Relaxed crystal structures

Gd3CuSi3 (Imm2), relaxed in r2SCAN:
{"group": "Imm2", "cell": {"a": 3.959, "b": 4.193, "c": 17.744}, "sites": [["Gd", "2a", 0, 0, 0], ["Gd", "2a", 0, 0, 0.3709], ["Gd", "2b", 0, 0.5, 0.6863], ["Cu", "2b", 0, 0.5, 0.2518], ["Si", "2a", 0, 0, 0.5453], ["Si", "2a", 0, 0, 0.8222], ["Si", "2b", 0, 0.5, 0.1243]]}

Y3NiSi3 (Imm2), relaxed in r2SCAN:
{"group": "Imm2", "cell": {"a": 3.928, "b": 4.15, "c": 17.479}, "sites": [["Y", "2a", 0, 0, 0], ["Y", "2a", 0, 0, 0.3665], ["Y", "2b", 0, 0.5, 0.6872], ["Ni", "2b", 0, 0.5, 0.2518], ["Si", "2a", 0, 0, 0.5417], ["Si", "2a", 0, 0, 0.8214], ["Si", "2b", 0, 0.5, 0.126]]}

Sc3CoSi3 (C2/m), relaxed in r2SCAN:
{"group": "C2/m", "cell": {"a": 9.833, "b": 3.969, "c": 12.745, "beta": 110.64}, "sites": [["Sc", "4i", 0.0249, 0, 0.3799], ["Sc", "4i", 0.2443, 0, 0.2272], ["Sc", "4i", 0.9009, 0, 0.0806], ["Co", "4i", 0.2535, 0, 0.5862], ["Si", "4i", 0.3644, 0, 0.4541], ["Si", "4i", 0.5466, 0, 0.2408], ["Si", "4i", 0.6188, 0, 0.076]]}

Zr3BeSi3 (Imm2), relaxed in r2SCAN:
{"group": "Imm2", "cell": {"a": 3.747, "b": 3.726, "c": 16.423}, "sites": [["Zr", "2a", 0, 0, 0], ["Zr", "2a", 0, 0, 0.3737], ["Zr", "2b", 0, 0.5, 0.6891], ["Be", "2b", 0, 0.5, 0.2557], ["Si", "2a", 0, 0, 0.5398], ["Si", "2a", 0, 0, 0.8272], ["Si", "2b", 0, 0.5, 0.1272]]}
